Relaxed structures from a DFT study of these cases:
- dichlorobis(cyclopentadienyl)hafnium adsorbed on a full inhibitor layer of acetic acid (bound by AcOH → C2H3O2* + ½ H2; 7.6 per nm²) on bare Ru(0001)
- the reaction [C2H3O2]* + HfCp2Cl2 → Cl* + [C2H3O2]Hf(C5H5)2Cl* (HfCp2Cl2 = dichlorobis(cyclopentadienyl)hafnium) at a full inhibitor layer of acetic acid (bound by AcOH → C2H3O2* + ½ H2; 7.6 per nm²) on bare Ru(0001)
- the reaction HfCp2Cl2 → Hf(C5H5)2Cl* + Cl* (HfCp2Cl2 = dichlorobis(cyclopentadienyl)hafnium) at a full inhibitor layer of acetic acid (bound by AcOH → C2H3O2* + ½ H2; 7.6 per nm²) on bare Ru(0001)
- the reaction HfCp2Cl2 → C10H9Cl2Hf* + H* (by C-H scission; HfCp2Cl2 = dichlorobis(cyclopentadienyl)hafnium) at a full inhibitor layer of acetic acid (bound by AcOH → C2H3O2* + ½ H2; 7.6 per nm²) on bare Ru(0001)
- dichlorobis(cyclopentadienyl)hafnium adsorbed on a full inhibitor layer of acetic acid (bound by AcOH → C2H3O2* + ½ H2; 7.6 per nm²), less one molecule per cell, on bare Ru(0001)
- the reaction HfCp2Cl2 → Hf(C5H5)2Cl* + Cl* (HfCp2Cl2 = dichlorobis(cyclopentadienyl)hafnium) at a full inhibitor layer of acetic acid (bound by AcOH → C2H3O2* + ½ H2; 7.6 per nm²), less one molecule per cell, on bare Ru(0001)
- the reaction [C2H3O2]* + HfCp2Cl2 → Cl* + [C2H3O2]Hf(C5H5)2Cl* (HfCp2Cl2 = dichlorobis(cyclopentadienyl)hafnium) at a full inhibitor layer of acetic acid (bound by AcOH → C2H3O2* + ½ H2; 7.6 per nm²), less one molecule per cell, on bare Ru(0001)
- the reaction HfCp2Cl2 → C10H9Cl2Hf* + H* (by C-H scission; HfCp2Cl2 = dichlorobis(cyclopentadienyl)hafnium) at a full inhibitor layer of acetic acid (bound by AcOH → C2H3O2* + ½ H2; 7.6 per nm²), less one molecule per cell, on bare Ru(0001)

They can include metastable forms and reference structures, such as a clean host or a free molecule. Learned potentials proposed many of the starting structures, and made any amorphous part.

A slab (C32Cl2H43HfO22Ru100), relaxed in r2SCAN+rVV10 with the first 50 atoms held:
200
Lattice="13.485 0 0 -6.7425 11.6784 0 0 0 30" pbc="T T F"
Ru 0 1.557 6
Ru 2.697 1.557 6
Ru 5.394 1.557 6
Ru 8.091 1.557 6
Ru 10.788 1.557 6
Ru -1.349 3.893 6
Ru 1.348 3.893 6
Ru 4.045 3.893 6
Ru 6.742 3.893 6
Ru 9.439 3.893 6
Ru -2.697 6.229 6
Ru 0 6.229 6
Ru 2.697 6.229 6
Ru 5.394 6.229 6
Ru 8.091 6.229 6
Ru -4.046 8.564 6
Ru -1.349 8.564 6
Ru 1.348 8.564 6
Ru 4.045 8.564 6
Ru 6.742 8.564 6
Ru -5.394 10.9 6
Ru -2.697 10.9 6
Ru 0 10.9 6
Ru 2.697 10.9 6
Ru 5.394 10.9 6
Ru 1.348 0.779 8.126
Ru 4.045 0.779 8.126
Ru 6.742 0.779 8.126
Ru 9.439 0.779 8.126
Ru 12.136 0.779 8.126
Ru 0 3.114 8.126
Ru 2.697 3.114 8.126
Ru 5.394 3.114 8.126
Ru 8.091 3.114 8.126
Ru 10.788 3.114 8.126
Ru -1.349 5.45 8.126
Ru 1.348 5.45 8.126
Ru 4.045 5.45 8.126
Ru 6.742 5.45 8.126
Ru 9.439 5.45 8.126
Ru -2.697 7.786 8.126
Ru 0 7.786 8.126
Ru 2.697 7.786 8.126
Ru 5.394 7.786 8.126
Ru 8.091 7.786 8.126
Ru -4.046 10.121 8.126
Ru -1.349 10.121 8.126
Ru 1.348 10.121 8.126
Ru 4.045 10.121 8.126
Ru 6.742 10.121 8.126
Ru 0.003 1.564 10.248
Ru 2.688 6.225 10.249
Ru 5.384 6.224 10.249
Ru 4.043 8.564 10.247
Ru 6.747 8.562 10.228
Ru -5.396 10.903 10.247
Ru 5.395 10.911 10.247
Ru 2.702 1.555 10.256
Ru 5.398 1.553 10.261
Ru 8.089 1.555 10.257
Ru 10.791 1.562 10.261
Ru -1.348 3.893 10.258
Ru 1.35 3.898 10.255
Ru 4.05 3.889 10.251
Ru 6.746 3.89 10.257
Ru 9.441 3.89 10.268
Ru -2.703 6.227 10.252
Ru -0.002 6.229 10.254
Ru 8.093 6.222 10.258
Ru -4.04 8.555 10.252
Ru -1.35 8.565 10.258
Ru 1.351 8.566 10.253
Ru -2.695 10.898 10.257
Ru -0.003 10.898 10.261
Ru 2.696 10.903 10.256
Ru 1.35 0.746 12.282
Ru 6.772 0.749 12.302
Ru 4.066 0.786 12.305
Ru 9.481 0.794 12.304
Ru 12.139 0.78 12.293
Ru 0.036 3.112 12.296
Ru 2.678 3.122 12.29
Ru 5.392 3.082 12.297
Ru 8.099 3.121 12.3
Ru 10.82 3.142 12.312
Ru -1.37 5.446 12.284
Ru 4.042 5.446 12.28
Ru 9.397 5.448 12.317
Ru 1.337 5.48 12.302
Ru 6.689 5.455 12.298
Ru -2.701 7.791 12.298
Ru 0.024 7.774 12.289
Ru 2.733 7.804 12.289
Ru 5.428 7.802 12.25
Ru 8.069 7.794 12.273
Ru -4.071 10.134 12.284
Ru -1.372 10.091 12.306
Ru 1.338 10.134 12.297
Ru 4.048 10.106 12.283
Ru 6.732 10.086 12.259
O 1.33 0.501 14.34
O 11.997 0.746 14.35
O 8.153 3.291 14.342
O -1.45 5.338 14.335
O 4.149 5.474 14.328
O 0.172 7.64 14.343
O -2.66 7.949 14.348
Cl 6.762 8.531 14.264
O 6.925 0.557 14.36
O 9.751 0.845 14.364
O 4.184 0.931 14.382
O 5.312 2.873 14.354
O 0.256 3.074 14.361
O 2.494 3.126 14.357
O 11.017 3.344 14.407
O 9.127 5.321 14.393
O 6.389 5.502 14.385
O 1.298 5.701 14.374
O 2.993 7.95 14.368
O -1.512 9.882 14.364
O 4.06 9.918 14.364
O -4.254 10.264 14.362
O 1.268 10.274 14.368
C 10.879 0.814 14.929
C 4.77 1.897 14.942
C 1.377 3.049 14.933
C -1.911 4.338 14.946
C 8.568 4.323 14.936
C 5.251 5.485 14.933
C 0.782 6.706 14.931
C -2.106 8.922 14.931
C 3.586 8.903 14.939
C -4.894 11.191 14.924
C 0.722 11.255 14.941
C 10.884 0.842 16.429
C 4.846 1.912 16.441
C 1.396 2.925 16.431
C 8.416 4.312 16.429
C -1.78 4.39 16.441
C 5.198 5.534 16.432
C 0.884 6.828 16.424
C 3.796 8.813 16.428
C -2.153 8.941 16.428
C -5.101 11.101 16.408
C 0.691 11.267 16.441
H 5.889 2.029 16.734
H 2.149 2.197 16.721
H 7.501 3.784 16.686
H -0.736 4.572 16.686
H 1.143 7.856 16.675
H 4.83 9.085 16.651
H -5.163 10.057 16.717
H -6.014 11.632 16.672
H 7.891 0.51 16.804
H 11.868 1.123 16.801
H 10.124 1.534 16.789
H 0.42 2.622 16.803
H 4.29 2.772 16.817
H 5.677 4.652 16.85
H -2.366 5.233 16.815
H 8.409 5.321 16.835
H 4.164 5.583 16.768
H 1.633 6.144 16.819
H 5.757 6.403 16.779
H 3.58 7.812 16.788
H -2.797 8.143 16.789
H -1.145 8.81 16.823
H -2.522 9.905 16.775
H 1.208 10.402 16.849
H -0.348 11.25 16.77
H 3.89 11.525 16.798
H 4.445 0.996 16.87
H 11.377 3.468 16.911
H 9.246 3.758 16.866
H 1.673 3.888 16.865
H -0.087 6.61 16.871
H 3.14 9.524 16.934
H -4.26 11.557 16.933
H 7.819 7.79 17.178
C 7.817 7.619 18.246
H 5.703 10.836 18.277
H -3.502 7.336 18.74
H 5.651 7.669 18.77
H 0.992 0.771 18.992
C 8.953 7.321 19.059
C 6.671 7.502 19.079
C 6.158 10.892 19.254
C 0.458 0.096 19.644
Hf 8.017 9.425 19.848
Cl -3.216 10.225 19.784
C 8.505 7.067 20.378
C 7.094 7.181 20.388
C 5.77 10.158 20.408
H 4.981 9.424 20.451
C -6.009 11.564 21.006
H 9.128 6.833 21.227
H 6.456 7.057 21.25
C 6.615 10.539 21.489
H 1.52 0.366 21.568
H 6.548 10.19 22.507

A slab (C32Cl2H43HfO22Ru100), relaxed in r2SCAN+rVV10 with the first 50 atoms held:
200
Lattice="13.485 0 0 -6.7425 11.6784 0 0 0 30" pbc="T T F"
Ru 0 1.557 6
Ru 2.697 1.557 6
Ru 5.394 1.557 6
Ru 8.091 1.557 6
Ru 10.788 1.557 6
Ru -1.349 3.893 6
Ru 1.348 3.893 6
Ru 4.045 3.893 6
Ru 6.742 3.893 6
Ru 9.439 3.893 6
Ru -2.697 6.229 6
Ru 0 6.229 6
Ru 2.697 6.229 6
Ru 5.394 6.229 6
Ru 8.091 6.229 6
Ru -4.046 8.564 6
Ru -1.349 8.564 6
Ru 1.348 8.564 6
Ru 4.045 8.564 6
Ru 6.742 8.564 6
Ru -5.394 10.9 6
Ru -2.697 10.9 6
Ru 0 10.9 6
Ru 2.697 10.9 6
Ru 5.394 10.9 6
Ru 1.348 0.779 8.126
Ru 4.045 0.779 8.126
Ru 6.742 0.779 8.126
Ru 9.439 0.779 8.126
Ru 12.136 0.779 8.126
Ru 0 3.114 8.126
Ru 2.697 3.114 8.126
Ru 5.394 3.114 8.126
Ru 8.091 3.114 8.126
Ru 10.788 3.114 8.126
Ru -1.349 5.45 8.126
Ru 1.348 5.45 8.126
Ru 4.045 5.45 8.126
Ru 6.742 5.45 8.126
Ru 9.439 5.45 8.126
Ru -2.697 7.786 8.126
Ru 0 7.786 8.126
Ru 2.697 7.786 8.126
Ru 5.394 7.786 8.126
Ru 8.091 7.786 8.126
Ru -4.046 10.121 8.126
Ru -1.349 10.121 8.126
Ru 1.348 10.121 8.126
Ru 4.045 10.121 8.126
Ru 6.742 10.121 8.126
Ru 0.003 1.564 10.248
Ru 2.689 6.225 10.249
Ru 5.384 6.224 10.249
Ru 4.042 8.564 10.247
Ru 6.748 8.562 10.228
Ru -5.396 10.903 10.246
Ru 5.395 10.911 10.247
Ru 2.702 1.555 10.256
Ru 5.399 1.553 10.261
Ru 8.089 1.555 10.257
Ru 10.791 1.562 10.261
Ru -1.348 3.893 10.258
Ru 1.35 3.898 10.255
Ru 4.05 3.889 10.252
Ru 6.746 3.89 10.258
Ru 9.44 3.89 10.268
Ru -2.703 6.227 10.251
Ru -0.002 6.229 10.254
Ru 8.093 6.222 10.257
Ru -4.04 8.556 10.251
Ru -1.35 8.565 10.258
Ru 1.351 8.566 10.253
Ru -2.695 10.898 10.257
Ru -0.004 10.898 10.261
Ru 2.696 10.904 10.257
Ru 1.35 0.746 12.281
Ru 6.771 0.749 12.303
Ru 4.066 0.786 12.304
Ru 9.481 0.794 12.304
Ru 12.138 0.78 12.292
Ru 0.036 3.112 12.295
Ru 2.678 3.122 12.291
Ru 5.392 3.082 12.299
Ru 8.099 3.122 12.301
Ru 10.82 3.142 12.312
Ru -1.37 5.446 12.284
Ru 4.043 5.446 12.282
Ru 9.398 5.448 12.315
Ru 1.338 5.48 12.302
Ru 6.689 5.455 12.297
Ru -2.701 7.79 12.295
Ru 0.024 7.773 12.289
Ru 2.733 7.805 12.289
Ru 5.428 7.803 12.25
Ru 8.069 7.795 12.273
Ru -4.071 10.135 12.284
Ru -1.373 10.091 12.307
Ru 1.338 10.134 12.298
Ru 4.048 10.107 12.282
Ru 6.732 10.086 12.259
O 1.329 0.502 14.339
O 11.997 0.748 14.348
O 8.155 3.296 14.345
O -1.449 5.338 14.335
O 4.153 5.478 14.333
O 0.171 7.639 14.344
O -2.663 7.943 14.345
Cl 6.764 8.533 14.264
O 6.924 0.555 14.362
O 9.751 0.845 14.365
O 4.182 0.929 14.379
O 5.311 2.871 14.357
O 0.255 3.076 14.359
O 2.494 3.126 14.358
O 11.017 3.345 14.406
O 9.13 5.325 14.39
O 6.393 5.506 14.382
O 1.299 5.701 14.373
O 2.992 7.952 14.369
O -1.516 9.876 14.367
O 4.059 9.92 14.363
O -4.255 10.265 14.362
O 1.267 10.272 14.368
C 10.88 0.816 14.928
C 4.771 1.892 14.942
C 1.376 3.051 14.934
C -1.913 4.34 14.946
C 8.572 4.328 14.937
C 5.258 5.49 14.934
C 0.783 6.706 14.931
C -2.108 8.914 14.93
C 3.585 8.904 14.938
C -4.892 11.194 14.924
C 0.721 11.253 14.943
C 10.888 0.845 16.429
C 4.847 1.896 16.442
C 1.389 2.931 16.431
C 8.421 4.321 16.43
C -1.79 4.395 16.442
C 5.214 5.525 16.433
C 0.888 6.827 16.424
C 3.801 8.814 16.427
C -2.152 8.921 16.428
C -5.09 11.112 16.409
C 0.692 11.262 16.443
H 4.843 9.06 16.642
H 5.886 2.037 16.737
H 2.147 2.209 16.728
H 7.469 3.863 16.685
H -0.747 4.572 16.692
H 1.144 7.856 16.675
H -5.153 10.07 16.724
H -5.998 11.648 16.678
H 7.905 0.498 16.806
H 11.87 1.137 16.797
H 10.122 1.529 16.791
H 0.414 2.62 16.798
H 4.267 2.736 16.825
H 5.561 4.57 16.825
H -2.375 5.24 16.811
H 8.49 5.325 16.843
H 4.196 5.7 16.775
H 1.64 6.145 16.816
H 5.89 6.296 16.801
H 3.564 7.819 16.791
H -2.781 8.107 16.781
H -1.14 8.803 16.818
H -2.537 9.875 16.786
H 1.201 10.389 16.846
H -0.345 11.257 16.776
H 3.906 11.526 16.798
H 4.468 0.966 16.861
H 11.36 3.476 16.913
H 9.207 3.7 16.86
H 1.655 3.898 16.864
H -0.081 6.606 16.873
H 3.166 9.542 16.935
H -4.242 11.567 16.925
H 8.027 7.797 17.207
H 5.704 10.802 18.221
C 7.997 7.644 18.278
H 5.813 7.591 18.72
H -3.331 7.5 18.856
H 0.889 0.829 19.008
C 9.116 7.434 19.139
C 6.829 7.488 19.071
C 6.126 10.872 19.211
C 0.366 0.126 19.64
Cl -3.254 10.454 19.726
Hf -5.446 9.501 19.846
C 5.74 10.112 20.349
C 7.219 7.224 20.403
C 8.633 7.193 20.45
H 4.99 9.337 20.364
C -6.132 11.597 21.008
H 6.555 7.088 21.243
H 9.236 7.007 21.326
C 6.53 10.527 21.457
H 1.353 0.434 21.598
H 6.452 10.165 22.471

A slab (C32Cl2H43HfO22Ru100, net moment 1 μB), relaxed in r2SCAN+rVV10 with the first 50 atoms held:
200
Lattice="13.485 0 0 -6.7425 11.6784 0 0 0 30" pbc="T T F"
Ru 0 1.557 6
Ru 2.697 1.557 6
Ru 5.394 1.557 6
Ru 8.091 1.557 6
Ru 10.788 1.557 6
Ru -1.349 3.893 6
Ru 1.348 3.893 6
Ru 4.045 3.893 6
Ru 6.742 3.893 6
Ru 9.439 3.893 6
Ru -2.697 6.229 6
Ru 0 6.229 6
Ru 2.697 6.229 6
Ru 5.394 6.229 6
Ru 8.091 6.229 6
Ru -4.046 8.564 6
Ru -1.349 8.564 6
Ru 1.348 8.564 6
Ru 4.045 8.564 6
Ru 6.742 8.564 6
Ru -5.394 10.9 6
Ru -2.697 10.9 6
Ru 0 10.9 6
Ru 2.697 10.9 6
Ru 5.394 10.9 6
Ru 1.348 0.779 8.126
Ru 4.045 0.779 8.126
Ru 6.742 0.779 8.126
Ru 9.439 0.779 8.126
Ru 12.136 0.779 8.126
Ru 0 3.114 8.126
Ru 2.697 3.114 8.126
Ru 5.394 3.114 8.126
Ru 8.091 3.114 8.126
Ru 10.788 3.114 8.126
Ru -1.349 5.45 8.126
Ru 1.348 5.45 8.126
Ru 4.045 5.45 8.126
Ru 6.742 5.45 8.126
Ru 9.439 5.45 8.126
Ru -2.697 7.786 8.126
Ru 0 7.786 8.126
Ru 2.697 7.786 8.126
Ru 5.394 7.786 8.126
Ru 8.091 7.786 8.126
Ru -4.046 10.121 8.126
Ru -1.349 10.121 8.126
Ru 1.348 10.121 8.126
Ru 4.045 10.121 8.126
Ru 6.742 10.121 8.126
Ru 0.003 1.564 10.248
Ru 2.689 6.225 10.249
Ru 5.384 6.224 10.249
Ru 4.043 8.564 10.247
Ru 6.747 8.562 10.228
Ru -5.396 10.903 10.247
Ru 5.395 10.911 10.247
Ru 2.702 1.554 10.257
Ru 5.398 1.553 10.261
Ru 8.089 1.555 10.257
Ru 10.791 1.562 10.261
Ru -1.348 3.893 10.258
Ru 1.35 3.898 10.255
Ru 4.05 3.89 10.251
Ru 6.746 3.89 10.257
Ru 9.441 3.89 10.268
Ru -2.703 6.226 10.251
Ru -0.002 6.229 10.254
Ru 8.093 6.222 10.257
Ru -4.04 8.555 10.251
Ru -1.35 8.565 10.258
Ru 1.351 8.566 10.253
Ru -2.695 10.898 10.257
Ru -0.004 10.898 10.261
Ru 2.696 10.903 10.257
Ru 1.35 0.746 12.282
Ru 6.772 0.749 12.303
Ru 4.066 0.786 12.305
Ru 9.481 0.794 12.304
Ru 12.138 0.78 12.292
Ru 0.037 3.112 12.296
Ru 2.678 3.122 12.29
Ru 5.392 3.082 12.298
Ru 8.099 3.121 12.3
Ru 10.82 3.142 12.312
Ru -1.37 5.446 12.284
Ru 4.043 5.446 12.281
Ru 9.397 5.447 12.316
Ru 1.337 5.48 12.302
Ru 6.689 5.455 12.298
Ru -2.701 7.79 12.296
Ru 0.025 7.774 12.289
Ru 2.733 7.805 12.289
Ru 5.428 7.802 12.25
Ru 8.069 7.794 12.273
Ru -4.071 10.135 12.283
Ru -1.373 10.091 12.307
Ru 1.338 10.134 12.298
Ru 4.048 10.107 12.282
Ru 6.732 10.085 12.259
O 1.329 0.501 14.34
O 11.997 0.747 14.348
O 8.154 3.292 14.342
O -1.448 5.338 14.334
O 4.151 5.477 14.33
O 0.171 7.639 14.343
O -2.663 7.942 14.345
Cl 6.763 8.531 14.263
O 6.924 0.556 14.359
O 9.751 0.844 14.365
O 4.183 0.932 14.38
O 5.312 2.873 14.353
O 0.256 3.074 14.359
O 2.494 3.126 14.356
O 11.018 3.345 14.406
O 9.128 5.322 14.391
O 6.391 5.503 14.384
O 1.299 5.701 14.373
O 2.993 7.952 14.367
O -1.517 9.876 14.366
O 4.06 9.919 14.362
O -4.256 10.264 14.359
O 1.266 10.273 14.369
C 10.88 0.813 14.929
C 4.769 1.898 14.942
C 1.377 3.049 14.933
C -1.909 4.339 14.946
C 8.569 4.324 14.936
C 5.255 5.487 14.934
C 0.783 6.706 14.93
C -2.111 8.915 14.93
C 3.586 8.904 14.938
C -4.894 11.191 14.925
C 0.719 11.255 14.942
C 10.888 0.838 16.429
C 4.844 1.912 16.441
C 1.395 2.925 16.43
C 8.418 4.315 16.429
C -1.778 4.392 16.441
C 5.206 5.534 16.433
C 0.888 6.829 16.424
C 3.799 8.812 16.426
C -2.161 8.928 16.427
C -5.092 11.098 16.407
C 0.688 11.267 16.442
H 4.83 9.094 16.65
H 5.886 2.031 16.735
H 2.146 2.195 16.72
H 7.505 3.785 16.687
H -0.734 4.575 16.684
H 1.15 7.856 16.673
H -5.143 10.054 16.714
H -6.005 11.623 16.682
H 7.886 0.511 16.804
H 11.872 1.121 16.799
H 10.127 1.529 16.792
H 0.418 2.622 16.801
H 4.285 2.769 16.817
H 5.679 4.646 16.846
H -2.364 5.234 16.814
H 8.41 5.324 16.834
H 4.173 5.588 16.772
H 1.635 6.143 16.817
H 5.772 6.397 16.782
H 3.592 7.808 16.783
H -2.808 8.131 16.784
H -1.153 8.792 16.822
H -2.527 9.891 16.78
H 1.209 10.404 16.849
H -0.35 11.246 16.772
H 3.897 11.52 16.796
H 4.445 0.994 16.869
H 11.381 3.47 16.912
H 9.25 3.762 16.865
H 1.672 3.887 16.866
H -0.083 6.614 16.872
H 3.136 9.514 16.935
H -4.249 11.557 16.928
H 7.875 7.81 17.227
C 7.862 7.624 18.293
H 5.704 10.849 18.323
H -3.464 7.36 18.806
H 5.689 7.67 18.787
H 0.983 0.793 19.042
C 8.988 7.34 19.116
C 6.707 7.511 19.111
C 6.147 10.917 19.305
C 0.444 0.123 19.695
Cl -3.227 10.309 19.721
Hf -5.458 9.457 19.902
C 8.528 7.089 20.431
C 7.117 7.195 20.425
H 4.971 9.446 20.497
C 5.754 10.186 20.456
C -6.031 11.594 21.06
H 9.143 6.856 21.287
H 6.47 7.069 21.28
C 6.586 10.576 21.539
H 1.492 0.399 21.628
H 6.521 10.221 22.556

A slab (C32Cl2H43HfO22Ru100), relaxed in r2SCAN+rVV10 with the first 50 atoms held:
200
Lattice="13.485 0 0 -6.7425 11.6784 0 0 0 30" pbc="T T F"
Ru 0 1.557 6
Ru 2.697 1.557 6
Ru 5.394 1.557 6
Ru 8.091 1.557 6
Ru 10.788 1.557 6
Ru -1.349 3.893 6
Ru 1.348 3.893 6
Ru 4.045 3.893 6
Ru 6.742 3.893 6
Ru 9.439 3.893 6
Ru -2.697 6.229 6
Ru 0 6.229 6
Ru 2.697 6.229 6
Ru 5.394 6.229 6
Ru 8.091 6.229 6
Ru -4.046 8.564 6
Ru -1.349 8.564 6
Ru 1.348 8.564 6
Ru 4.045 8.564 6
Ru 6.742 8.564 6
Ru -5.394 10.9 6
Ru -2.697 10.9 6
Ru 0 10.9 6
Ru 2.697 10.9 6
Ru 5.394 10.9 6
Ru 1.348 0.779 8.126
Ru 4.045 0.779 8.126
Ru 6.742 0.779 8.126
Ru 9.439 0.779 8.126
Ru 12.136 0.779 8.126
Ru 0 3.114 8.126
Ru 2.697 3.114 8.126
Ru 5.394 3.114 8.126
Ru 8.091 3.114 8.126
Ru 10.788 3.114 8.126
Ru -1.349 5.45 8.126
Ru 1.348 5.45 8.126
Ru 4.045 5.45 8.126
Ru 6.742 5.45 8.126
Ru 9.439 5.45 8.126
Ru -2.697 7.786 8.126
Ru 0 7.786 8.126
Ru 2.697 7.786 8.126
Ru 5.394 7.786 8.126
Ru 8.091 7.786 8.126
Ru -4.046 10.121 8.126
Ru -1.349 10.121 8.126
Ru 1.348 10.121 8.126
Ru 4.045 10.121 8.126
Ru 6.742 10.121 8.126
Ru 0.002 1.563 10.24
Ru 8.091 1.551 10.245
Ru 1.349 3.895 10.25
Ru 4.049 3.891 10.242
Ru -0.004 6.231 10.249
Ru 2.687 6.226 10.238
Ru 4.048 8.567 10.249
Ru -5.398 10.893 10.248
Ru 5.39 10.907 10.247
Ru 2.703 1.553 10.25
Ru 5.396 1.556 10.252
Ru 10.791 1.56 10.257
Ru -1.348 3.893 10.252
Ru 6.744 3.901 10.254
Ru 9.442 3.889 10.258
Ru -2.712 6.229 10.259
Ru 5.395 6.229 10.252
Ru 8.092 6.232 10.264
Ru -4.047 8.551 10.266
Ru -1.349 8.564 10.259
Ru 1.351 8.567 10.253
Ru 6.757 8.552 10.259
Ru -2.696 10.898 10.259
Ru -0.003 10.896 10.253
Ru 2.698 10.901 10.26
Ru 1.344 0.755 12.271
Ru 4.075 0.794 12.302
Ru 6.77 0.754 12.28
Ru 9.483 0.795 12.307
Ru 12.138 0.776 12.279
Ru 0.034 3.111 12.29
Ru 2.679 3.122 12.282
Ru 5.39 3.094 12.284
Ru 8.09 3.106 12.268
Ru 10.824 3.136 12.3
Ru -1.37 5.437 12.283
Ru 4.038 5.449 12.262
Ru 9.391 5.423 12.322
Ru 1.338 5.476 12.286
Ru 6.687 5.471 12.325
Ru -2.632 7.76 12.335
Ru 0.032 7.771 12.293
Ru 2.734 7.802 12.278
Ru 5.401 7.79 12.258
Ru -1.36 10.099 12.3
Ru 1.333 10.141 12.3
Ru 4.045 10.097 12.293
Ru 6.725 10.109 12.262
Ru -4.065 10.197 12.315
Ru 8.014 7.786 12.414
H -4.066 8.538 13.088
O 1.315 0.578 14.33
O 6.918 0.612 14.321
O 12.021 0.698 14.322
O 5.314 2.919 14.334
O 2.497 3.139 14.344
O 8.102 3.168 14.299
O -1.454 5.302 14.338
O 4.101 5.477 14.299
O 1.294 5.66 14.346
O 2.95 7.926 14.347
O 9.779 0.843 14.391
O 4.206 0.97 14.385
O 0.257 3.087 14.352
O 11.029 3.299 14.385
O 9.135 5.155 14.387
O 6.339 5.494 14.43
O 0.221 7.625 14.358
O -2.442 7.887 14.398
H 6.037 9.666 14.39
O -1.461 9.907 14.357
O 3.942 9.926 14.389
O 1.243 10.323 14.389
O -4.153 10.424 14.38
C 7.712 8.116 14.469
C 10.916 0.769 14.929
C 4.79 1.941 14.934
C 1.38 3.076 14.923
C 8.557 4.165 14.916
C -1.946 4.312 14.939
C 5.186 5.474 14.938
C 0.777 6.65 14.929
C 3.381 8.946 14.947
C -4.813 11.338 14.937
C 0.727 11.337 14.933
C -1.949 8.905 14.951
C 6.647 8.969 14.97
H 9.132 6.882 15.587
C 8.314 7.58 15.586
C 6.485 8.829 16.316
C 11.028 0.768 16.427
C 4.895 1.977 16.431
C 1.398 3.001 16.422
C 8.388 4.1 16.404
C -1.916 4.381 16.437
C 5.029 5.544 16.432
C 0.823 6.647 16.429
C -1.956 8.95 16.445
C 3.203 8.955 16.436
C -4.892 11.316 16.428
C 0.729 11.462 16.428
H 7.327 3.964 16.602
H 2.137 8.911 16.639
H 7.784 0.795 16.688
H 11.591 1.652 16.725
H 5.933 2.168 16.699
H 4.024 5.225 16.706
H 5.168 6.589 16.717
H 4.871 11.577 16.729
H 0.937 0.118 16.769
H 2.711 0.159 16.848
H 2.235 2.395 16.754
H 0.469 2.575 16.794
H 4.295 2.804 16.811
H 8.897 3.209 16.776
H 1.525 4.009 16.823
H -0.897 4.193 16.771
H -2.205 5.381 16.757
H 0.128 5.899 16.802
H 1.828 6.386 16.76
H 0.53 7.612 16.831
C 7.566 7.956 16.813
H -0.958 9.186 16.813
H -2.621 9.753 16.762
H -4.856 10.282 16.756
H -0.29 11.324 16.789
H 10.055 0.762 16.912
H 4.567 1.043 16.881
H 10.917 3.645 16.892
H 8.762 4.985 16.909
H -2.293 8.003 16.864
H 3.654 8.06 16.86
H 5.773 9.364 16.927
H 3.627 9.847 16.887
H 1.382 10.737 16.901
H 5.774 4.949 16.953
H 7.201 6.999 17.266
H 5.233 7.932 18.562
Hf 8.365 8.196 18.893
Cl 9.79 6.339 19.039
Cl -3.69 10.017 19.327
C 5.918 8.038 19.387
H 6.074 10.249 19.622
H 6.455 5.928 19.861
C 6.358 9.258 19.949
C 6.56 6.981 20.073
C 7.254 8.956 21.003
C 7.386 7.551 21.076
H 7.783 9.675 21.609
H 8.026 7.005 21.752
